Relaxed structures: P4/nmm NdOCl(001) on Fd-3m Si(110)

4 cells of NdOCl(001) on 3 of Si(110), with [110] along [001]; the film is strained by +1.0% and −4.7% in the plane and +2.5% along its normal. The learned potential PET-MAD placed the film on the substrate, for up to three pairs of terminations. DFT then relaxed up to 6 Å on each side of the interface, with the rest of the substrate held and the rest of the film rigid, and the same atoms of each slab alone.

The interface (24 Cl, 6 H, 24 Nd, 24 O and 72 Si atoms), relaxed in r2SCAN+rVV10:
150
Lattice="0 5.431 0 -11.5209 0 0 0 0 60.48" pbc="T T F"
H -11.513 2.223 7.914
H -7.673 2.223 7.914
H -3.832 2.223 7.914
H -9.589 4.58 7.914
H -5.749 4.58 7.914
H -1.909 4.58 7.914
Si -9.593 0.02 9.129
Si -5.753 0.02 9.129
Si -1.913 0.02 9.129
Si -11.513 1.355 9.13
Si -7.672 1.355 9.13
Si -3.832 1.355 9.13
Si -11.515 2.723 11.03
Si -7.675 2.723 11.03
Si -3.834 2.723 11.03
Si -9.594 4.077 11.028
Si -5.754 4.077 11.028
Si -1.914 4.077 11.028
Si -9.599 0.004 12.944
Si -5.758 0.004 12.944
Si -1.918 0.004 12.944
Si -11.517 1.359 12.942
Si -7.677 1.359 12.942
Si -3.836 1.359 12.942
Si -7.681 2.716 14.857
Si -3.84 2.716 14.857
Si 0 2.716 14.857
Si -9.601 4.073 14.857
Si -5.76 4.073 14.857
Si -1.92 4.073 14.857
Si -9.601 0 16.777
Si -5.76 0 16.777
Si -1.92 0 16.777
Si -7.681 1.358 16.777
Si -3.84 1.358 16.777
Si 0 1.358 16.777
Si -7.681 2.716 18.697
Si -3.84 2.716 18.697
Si 0 2.716 18.697
Si -9.601 4.073 18.697
Si -5.76 4.073 18.697
Si -1.92 4.073 18.697
Si -9.601 0 20.617
Si -5.76 0 20.617
Si -1.92 0 20.617
Si -7.681 1.358 20.617
Si -3.84 1.358 20.617
Si 0 1.358 20.617
Si -7.681 2.716 22.538
Si -3.84 2.716 22.538
Si 0 2.716 22.538
Si -9.601 4.073 22.538
Si -5.76 4.073 22.538
Si -1.92 4.073 22.538
Si -9.601 0 24.458
Si -5.76 0 24.458
Si -1.92 0 24.458
Si -7.681 1.358 24.458
Si -3.84 1.358 24.458
Si 0 1.358 24.458
Si -11.498 2.705 26.383
Si -7.705 2.706 26.382
Si -3.839 2.704 26.397
Si -9.602 4.079 26.356
Si -5.773 4.055 26.383
Si -1.906 4.056 26.383
Si -5.815 0.084 28.259
Si -1.865 0.082 28.261
Si -3.84 1.318 28.317
Si -11.467 1.415 28.347
Si -7.735 1.414 28.344
Si -9.602 5.406 28.307
Si -5.872 3.718 29.662
Si -1.805 3.716 29.666
Si -9.601 3.615 29.796
Si -3.84 2.764 30.127
Si -7.662 2.489 30.474
Si -0.017 2.486 30.483
Cl -3.818 1.771 33.205
Cl -6.668 4.562 33.162
Cl -0.969 4.563 33.164
Cl -9.581 1.777 33.256
Nd -6.701 1.81 34.591
Nd -0.936 1.81 34.59
Nd -9.579 4.529 34.621
Nd -3.818 4.529 34.607
O -11.024 0.453 35.825
O -8.134 0.453 35.825
O -5.261 0.454 35.819
O -2.377 0.454 35.818
O -11.024 3.17 35.817
O -8.134 3.17 35.817
O -5.26 3.168 35.81
O -2.377 3.168 35.809
Nd -9.579 1.813 37.036
Nd -3.818 1.812 37.031
Nd -6.694 4.526 37.038
Nd -0.943 4.526 37.038
Cl -6.699 1.811 38.39
Cl -0.938 1.811 38.39
Cl -9.579 4.527 38.39
Cl -3.818 4.527 38.39
Cl -9.579 1.812 40.154
Cl -3.819 1.812 40.154
Cl -6.699 4.528 40.154
Cl -0.938 4.528 40.154
Nd -6.702 1.812 41.513
Nd -0.941 1.812 41.513
Nd -9.582 4.527 41.513
Nd -3.821 4.527 41.513
O -11.021 0.454 42.739
O -8.143 0.454 42.736
O -5.261 0.454 42.739
O -2.382 0.454 42.736
O -11.023 3.17 42.736
O -8.141 3.17 42.739
O -5.263 3.17 42.736
O -2.381 3.17 42.739
Nd -9.581 1.814 43.962
Nd -3.82 1.814 43.962
Nd -6.7 4.529 43.962
Nd -0.94 4.529 43.962
Cl -6.699 1.811 45.322
Cl -0.938 1.811 45.322
Cl -9.579 4.527 45.322
Cl -3.818 4.527 45.322
Cl -9.579 1.812 47.087
Cl -3.819 1.812 47.087
Cl -6.699 4.528 47.087
Cl -0.938 4.528 47.087
Nd -6.704 1.813 48.505
Nd -0.943 1.813 48.505
Nd -9.584 4.529 48.505
Nd -3.824 4.529 48.505
O -11.018 0.455 49.775
O -8.141 0.455 49.773
O -5.257 0.455 49.775
O -2.38 0.455 49.773
O -11.021 3.17 49.773
O -8.137 3.171 49.775
O -5.26 3.17 49.773
O -2.377 3.171 49.775
Nd -9.58 1.812 51.05
Nd -3.819 1.812 51.05
Nd -6.7 4.527 51.05
Nd -0.939 4.527 51.05
Cl -6.699 1.811 52.521
Cl -0.939 1.811 52.521
Cl -9.579 4.526 52.521
Cl -3.819 4.526 52.521

The strained slab of P4/nmm NdOCl(001) alone (24 Cl, 24 Nd and 24 O atoms), relaxed in r2SCAN+rVV10:
72
Lattice="0 5.431 0 -11.5209 0 0 0 0 33.6" pbc="T T F"
Cl -9.576 1.808 7.206
Cl -3.816 1.808 7.206
Cl -6.695 4.524 7.206
Cl -0.935 4.524 7.206
Nd -6.696 1.808 8.65
Nd -0.936 1.808 8.65
Nd -9.577 4.524 8.65
Nd -3.816 4.524 8.65
O -11.017 0.45 9.868
O -8.136 0.451 9.868
O -5.256 0.45 9.868
O -2.376 0.451 9.868
O -11.017 3.166 9.868
O -8.136 3.166 9.868
O -5.256 3.166 9.868
O -2.376 3.166 9.868
Nd -9.577 1.808 11.088
Nd -3.816 1.808 11.087
Nd -6.697 4.524 11.087
Nd -0.936 4.524 11.087
Cl -6.697 1.808 12.451
Cl -0.936 1.808 12.451
Cl -9.577 4.524 12.451
Cl -3.816 4.524 12.451
Cl -9.577 1.81 14.215
Cl -3.817 1.81 14.215
Cl -6.697 4.525 14.215
Cl -0.936 4.525 14.215
Nd -6.699 1.809 15.574
Nd -0.939 1.809 15.574
Nd -9.58 4.524 15.574
Nd -3.819 4.524 15.574
O -11.019 0.451 16.801
O -8.141 0.451 16.797
O -5.259 0.451 16.801
O -2.381 0.451 16.797
O -11.021 3.167 16.797
O -8.139 3.167 16.801
O -5.261 3.167 16.797
O -2.379 3.167 16.801
Nd -9.579 1.811 18.023
Nd -3.818 1.811 18.023
Nd -6.698 4.526 18.023
Nd -0.938 4.526 18.023
Cl -6.697 1.808 19.384
Cl -0.936 1.808 19.384
Cl -9.577 4.524 19.384
Cl -3.816 4.524 19.384
Cl -9.577 1.81 21.148
Cl -3.817 1.81 21.148
Cl -6.697 4.525 21.148
Cl -0.936 4.525 21.148
Nd -6.702 1.81 22.566
Nd -0.941 1.81 22.566
Nd -9.582 4.526 22.566
Nd -3.821 4.526 22.566
O -11.015 0.452 23.836
O -8.139 0.452 23.834
O -5.255 0.452 23.836
O -2.378 0.452 23.834
O -11.019 3.167 23.834
O -8.135 3.168 23.836
O -5.258 3.167 23.834
O -2.375 3.168 23.836
Nd -9.578 1.809 25.111
Nd -3.817 1.809 25.111
Nd -6.698 4.524 25.111
Nd -0.937 4.524 25.111
Cl -6.697 1.808 26.582
Cl -0.937 1.808 26.582
Cl -9.577 4.523 26.582
Cl -3.817 4.523 26.582
